Relaxed structures: La2Ni3Ge

Biaxial strain was applied to La2Ni3Ge in the (0001) plane. Positive strain is tensile. Indices refer to the conventional cell of the ordered crystal (P-6m2). The atoms and the rest of the lattice relaxed, so that the only stress is the imposed one.

La2Ni3Ge (P-6m2), relaxed in MS0 (VASP):
{"group": "P-6m2", "cell": {"a": 4.083, "c": 8.155}, "sites": [["Ge", "1f", "2/3", "1/3", 0.5], ["La", "2g", 0, 0, 0.2426], ["Ni", "1c", "1/3", "2/3", 0], ["Ni", "1d", "1/3", "2/3", 0.5], ["Ni", "1e", "2/3", "1/3", 0]]}

La2Ni3Ge (P-6m2), relaxed in HSE06 (our DFT code):
{"group": "P-6m2", "cell": {"a": 4.136, "c": 8.137}, "sites": [["Ge", "1f", "2/3", "1/3", 0.5], ["La", "2g", 0, 0, 0.24], ["Ni", "1c", "1/3", "2/3", 0], ["Ni", "1d", "1/3", "2/3", 0.5], ["Ni", "1e", "2/3", "1/3", 0]]}

La2Ni3Ge (P-6m2), relaxed in HISS+SOC (our DFT code):
{"group": "P-6m2", "cell": {"a": 4.136, "c": 8.118}, "sites": [["Ge", "1f", "2/3", "1/3", 0.5], ["La", "2g", 0, 0, 0.2401], ["Ni", "1c", "1/3", "2/3", 0], ["Ni", "1d", "1/3", "2/3", 0.5], ["Ni", "1e", "2/3", "1/3", 0]]}

La2Ni3Ge (P-6m2), -1% biaxial strain in the (0001) plane, relaxed in r2SCAN (our DFT code):
{"group": "P-6m2", "cell": {"a": 4.075, "c": 8.298}, "sites": [["Ge", "1f", "2/3", "1/3", 0.5], ["La", "2g", 0, 0, 0.2435], ["Ni", "1c", "1/3", "2/3", 0], ["Ni", "1d", "1/3", "2/3", 0.5], ["Ni", "1e", "2/3", "1/3", 0]]}

La2Ni3Ge (P-6m2), -1% biaxial strain in the (0001) plane, relaxed in PBEsol (our DFT code):
{"group": "P-6m2", "cell": {"a": 4.046, "c": 8.14}, "sites": [["Ge", "1f", "2/3", "1/3", 0.5], ["La", "2g", 0, 0, 0.2422], ["Ni", "1c", "1/3", "2/3", 0], ["Ni", "1d", "1/3", "2/3", 0.5], ["Ni", "1e", "2/3", "1/3", 0]]}

La2Ni3Ge (P-6m2), -1% biaxial strain in the (0001) plane, relaxed in LDA (VASP):
{"group": "P-6m2", "cell": {"a": 4.007, "c": 8.06}, "sites": [["Ge", "1f", "2/3", "1/3", 0.5], ["La", "2g", 0, 0, 0.2413], ["Ni", "1c", "1/3", "2/3", 0], ["Ni", "1d", "1/3", "2/3", 0.5], ["Ni", "1e", "2/3", "1/3", 0]]}

La2Ni3Ge (P-6m2), -1% biaxial strain in the (0001) plane, relaxed in MS0 (VASP):
{"group": "P-6m2", "cell": {"a": 4.041, "c": 8.232}, "sites": [["Ge", "1f", "2/3", "1/3", 0.5], ["La", "2g", 0, 0, 0.2425], ["Ni", "1c", "1/3", "2/3", 0], ["Ni", "1d", "1/3", "2/3", 0.5], ["Ni", "1e", "2/3", "1/3", 0]]}

La2Ni3Ge (P-6m2), -1% biaxial strain in the (0001) plane, relaxed in HSE06 (our DFT code):
{"group": "P-6m2", "cell": {"a": 4.094, "c": 8.203}, "sites": [["Ge", "1f", "2/3", "1/3", 0.5], ["La", "2g", 0, 0, 0.2396], ["Ni", "1c", "1/3", "2/3", 0], ["Ni", "1d", "1/3", "2/3", 0.5], ["Ni", "1e", "2/3", "1/3", 0]]}

La2Ni3Ge (P-6m2), -1% biaxial strain in the (0001) plane, relaxed in HISS+SOC (our DFT code):
{"group": "P-6m2", "cell": {"a": 4.094, "c": 8.183}, "sites": [["Ge", "1f", "2/3", "1/3", 0.5], ["La", "2g", 0, 0, 0.2395], ["Ni", "1c", "1/3", "2/3", 0], ["Ni", "1d", "1/3", "2/3", 0.5], ["Ni", "1e", "2/3", "1/3", 0]]}

La2Ni3Ge (P-6m2), -0.5% biaxial strain in the (0001) plane, relaxed in r2SCAN (our DFT code):
{"group": "P-6m2", "cell": {"a": 4.095, "c": 8.258}, "sites": [["Ge", "1f", "2/3", "1/3", 0.5], ["La", "2g", 0, 0, 0.2435], ["Ni", "1c", "1/3", "2/3", 0], ["Ni", "1d", "1/3", "2/3", 0.5], ["Ni", "1e", "2/3", "1/3", 0]]}

La2Ni3Ge (P-6m2), -0.5% biaxial strain in the (0001) plane, relaxed in PBEsol (our DFT code):
{"group": "P-6m2", "cell": {"a": 4.066, "c": 8.097}, "sites": [["Ge", "1f", "2/3", "1/3", 0.5], ["La", "2g", 0, 0, 0.2423], ["Ni", "1c", "1/3", "2/3", 0], ["Ni", "1d", "1/3", "2/3", 0.5], ["Ni", "1e", "2/3", "1/3", 0]]}

La2Ni3Ge (P-6m2), -0.5% biaxial strain in the (0001) plane, relaxed in LDA (VASP):
{"group": "P-6m2", "cell": {"a": 4.027, "c": 8.017}, "sites": [["Ge", "1f", "2/3", "1/3", 0.5], ["La", "2g", 0, 0, 0.2413], ["Ni", "1c", "1/3", "2/3", 0], ["Ni", "1d", "1/3", "2/3", 0.5], ["Ni", "1e", "2/3", "1/3", 0]]}

La2Ni3Ge (P-6m2), -0.5% biaxial strain in the (0001) plane, relaxed in MS0 (VASP):
{"group": "P-6m2", "cell": {"a": 4.062, "c": 8.193}, "sites": [["Ge", "1f", "2/3", "1/3", 0.5], ["La", "2g", 0, 0, 0.2426], ["Ni", "1c", "1/3", "2/3", 0], ["Ni", "1d", "1/3", "2/3", 0.5], ["Ni", "1e", "2/3", "1/3", 0]]}

La2Ni3Ge (P-6m2), -0.5% biaxial strain in the (0001) plane, relaxed in HSE06 (our DFT code):
{"group": "P-6m2", "cell": {"a": 4.115, "c": 8.171}, "sites": [["Ge", "1f", "2/3", "1/3", 0.5], ["La", "2g", 0, 0, 0.2395], ["Ni", "1c", "1/3", "2/3", 0], ["Ni", "1d", "1/3", "2/3", 0.5], ["Ni", "1e", "2/3", "1/3", 0]]}

La2Ni3Ge (P-6m2), -0.5% biaxial strain in the (0001) plane, relaxed in HISS+SOC (our DFT code):
{"group": "P-6m2", "cell": {"a": 4.115, "c": 8.152}, "sites": [["Ge", "1f", "2/3", "1/3", 0.5], ["La", "2g", 0, 0, 0.2395], ["Ni", "1c", "1/3", "2/3", 0], ["Ni", "1d", "1/3", "2/3", 0.5], ["Ni", "1e", "2/3", "1/3", 0]]}

La2Ni3Ge (P-6m2), +0.5% biaxial strain in the (0001) plane, relaxed in r2SCAN (our DFT code):
{"group": "P-6m2", "cell": {"a": 4.136, "c": 8.176}, "sites": [["Ge", "1f", "2/3", "1/3", 0.5], ["La", "2g", 0, 0, 0.2435], ["Ni", "1c", "1/3", "2/3", 0], ["Ni", "1d", "1/3", "2/3", 0.5], ["Ni", "1e", "2/3", "1/3", 0]]}

La2Ni3Ge (P-6m2), +0.5% biaxial strain in the (0001) plane, relaxed in PBEsol (our DFT code):
{"group": "P-6m2", "cell": {"a": 4.107, "c": 8.008}, "sites": [["Ge", "1f", "2/3", "1/3", 0.5], ["La", "2g", 0, 0, 0.2422], ["Ni", "1c", "1/3", "2/3", 0], ["Ni", "1d", "1/3", "2/3", 0.5], ["Ni", "1e", "2/3", "1/3", 0]]}

La2Ni3Ge (P-6m2), +0.5% biaxial strain in the (0001) plane, relaxed in LDA (VASP):
{"group": "P-6m2", "cell": {"a": 4.068, "c": 7.925}, "sites": [["Ge", "1f", "2/3", "1/3", 0.5], ["La", "2g", 0, 0, 0.2412], ["Ni", "1c", "1/3", "2/3", 0], ["Ni", "1d", "1/3", "2/3", 0.5], ["Ni", "1e", "2/3", "1/3", 0]]}

La2Ni3Ge (P-6m2), +0.5% biaxial strain in the (0001) plane, relaxed in MS0 (VASP):
{"group": "P-6m2", "cell": {"a": 4.103, "c": 8.119}, "sites": [["Ge", "1f", "2/3", "1/3", 0.5], ["La", "2g", 0, 0, 0.2426], ["Ni", "1c", "1/3", "2/3", 0], ["Ni", "1d", "1/3", "2/3", 0.5], ["Ni", "1e", "2/3", "1/3", 0]]}

La2Ni3Ge (P-6m2), +0.5% biaxial strain in the (0001) plane, relaxed in HSE06 (our DFT code):
{"group": "P-6m2", "cell": {"a": 4.156, "c": 8.103}, "sites": [["Ge", "1f", "2/3", "1/3", 0.5], ["La", "2g", 0, 0, 0.2402], ["Ni", "1c", "1/3", "2/3", 0], ["Ni", "1d", "1/3", "2/3", 0.5], ["Ni", "1e", "2/3", "1/3", 0]]}

La2Ni3Ge (P-6m2), +0.5% biaxial strain in the (0001) plane, relaxed in HISS+SOC (our DFT code):
{"group": "P-6m2", "cell": {"a": 4.156, "c": 8.085}, "sites": [["Ge", "1f", "2/3", "1/3", 0.5], ["La", "2g", 0, 0, 0.2405], ["Ni", "1c", "1/3", "2/3", 0], ["Ni", "1d", "1/3", "2/3", 0.5], ["Ni", "1e", "2/3", "1/3", 0]]}

La2Ni3Ge (P-6m2), +1% biaxial strain in the (0001) plane, relaxed in r2SCAN (our DFT code):
{"group": "P-6m2", "cell": {"a": 4.157, "c": 8.133}, "sites": [["Ge", "1f", "2/3", "1/3", 0.5], ["La", "2g", 0, 0, 0.2435], ["Ni", "1c", "1/3", "2/3", 0], ["Ni", "1d", "1/3", "2/3", 0.5], ["Ni", "1e", "2/3", "1/3", 0]]}

La2Ni3Ge (P-6m2), +1% biaxial strain in the (0001) plane, relaxed in PBEsol (our DFT code):
{"group": "P-6m2", "cell": {"a": 4.128, "c": 7.962}, "sites": [["Ge", "1f", "2/3", "1/3", 0.5], ["La", "2g", 0, 0, 0.2422], ["Ni", "1c", "1/3", "2/3", 0], ["Ni", "1d", "1/3", "2/3", 0.5], ["Ni", "1e", "2/3", "1/3", 0]]}

La2Ni3Ge (P-6m2), +1% biaxial strain in the (0001) plane, relaxed in LDA (VASP):
{"group": "P-6m2", "cell": {"a": 4.088, "c": 7.879}, "sites": [["Ge", "1f", "2/3", "1/3", 0.5], ["La", "2g", 0, 0, 0.2412], ["Ni", "1c", "1/3", "2/3", 0], ["Ni", "1d", "1/3", "2/3", 0.5], ["Ni", "1e", "2/3", "1/3", 0]]}

La2Ni3Ge (P-6m2), +1% biaxial strain in the (0001) plane, relaxed in MS0 (VASP):
{"group": "P-6m2", "cell": {"a": 4.123, "c": 8.083}, "sites": [["Ge", "1f", "2/3", "1/3", 0.5], ["La", "2g", 0, 0, 0.2426], ["Ni", "1c", "1/3", "2/3", 0], ["Ni", "1d", "1/3", "2/3", 0.5], ["Ni", "1e", "2/3", "1/3", 0]]}

La2Ni3Ge (P-6m2), +1% biaxial strain in the (0001) plane, relaxed in HSE06 (our DFT code):
{"group": "P-6m2", "cell": {"a": 4.177, "c": 8.068}, "sites": [["Ge", "1f", "2/3", "1/3", 0.5], ["La", "2g", 0, 0, 0.2406], ["Ni", "1c", "1/3", "2/3", 0], ["Ni", "1d", "1/3", "2/3", 0.5], ["Ni", "1e", "2/3", "1/3", 0]]}

La2Ni3Ge (P-6m2), +1% biaxial strain in the (0001) plane, relaxed in HISS+SOC (our DFT code):
{"group": "P-6m2", "cell": {"a": 4.177, "c": 8.049}, "sites": [["Ge", "1f", "2/3", "1/3", 0.5], ["La", "2g", 0, 0, 0.2409], ["Ni", "1c", "1/3", "2/3", 0], ["Ni", "1d", "1/3", "2/3", 0.5], ["Ni", "1e", "2/3", "1/3", 0]]}

La2Ni3Ge (P-6m2), +1% biaxial strain in the (0001) plane, other dimensions held, relaxed in r2SCAN (our DFT code):
{"group": "P-6m2", "cell": {"a": 4.157, "c": 8.218}, "sites": [["Ge", "1f", "2/3", "1/3", 0.5], ["La", "2g", 0, 0, 0.2437], ["Ni", "1c", "1/3", "2/3", 0], ["Ni", "1d", "1/3", "2/3", 0.5], ["Ni", "1e", "2/3", "1/3", 0]]}

La2Ni3Ge (P-6m2), +1% biaxial strain in the (0001) plane, other dimensions held, relaxed in PBEsol (our DFT code):
{"group": "P-6m2", "cell": {"a": 4.128, "c": 8.053}, "sites": [["Ge", "1f", "2/3", "1/3", 0.5], ["La", "2g", 0, 0, 0.2423], ["Ni", "1c", "1/3", "2/3", 0], ["Ni", "1d", "1/3", "2/3", 0.5], ["Ni", "1e", "2/3", "1/3", 0]]}

La2Ni3Ge (P-6m2), +1% biaxial strain in the (0001) plane, other dimensions held, relaxed in LDA (VASP):
{"group": "P-6m2", "cell": {"a": 4.088, "c": 7.972}, "sites": [["Ge", "1f", "2/3", "1/3", 0.5], ["La", "2g", 0, 0, 0.2413], ["Ni", "1c", "1/3", "2/3", 0], ["Ni", "1d", "1/3", "2/3", 0.5], ["Ni", "1e", "2/3", "1/3", 0]]}

La2Ni3Ge (P-6m2), +1% biaxial strain in the (0001) plane, other dimensions held, relaxed in MS0 (VASP):
{"group": "P-6m2", "cell": {"a": 4.123, "c": 8.157}, "sites": [["Ge", "1f", "2/3", "1/3", 0.5], ["La", "2g", 0, 0, 0.2427], ["Ni", "1c", "1/3", "2/3", 0], ["Ni", "1d", "1/3", "2/3", 0.5], ["Ni", "1e", "2/3", "1/3", 0]]}

La2Ni3Ge (P-6m2), +1% biaxial strain in the (0001) plane, other dimensions held, relaxed in HSE06 (our DFT code):
{"group": "P-6m2", "cell": {"a": 4.177, "c": 8.137}, "sites": [["Ge", "1f", "2/3", "1/3", 0.5], ["La", "2g", 0, 0, 0.2399], ["Ni", "1c", "1/3", "2/3", 0], ["Ni", "1d", "1/3", "2/3", 0.5], ["Ni", "1e", "2/3", "1/3", 0]]}

La2Ni3Ge (P-6m2), +1% biaxial strain in the (0001) plane, other dimensions held, relaxed in HISS+SOC (our DFT code):
{"group": "P-6m2", "cell": {"a": 4.177, "c": 8.119}, "sites": [["Ge", "1f", "2/3", "1/3", 0.5], ["La", "2g", 0, 0, 0.2405], ["Ni", "1c", "1/3", "2/3", 0], ["Ni", "1d", "1/3", "2/3", 0.5], ["Ni", "1e", "2/3", "1/3", 0]]}
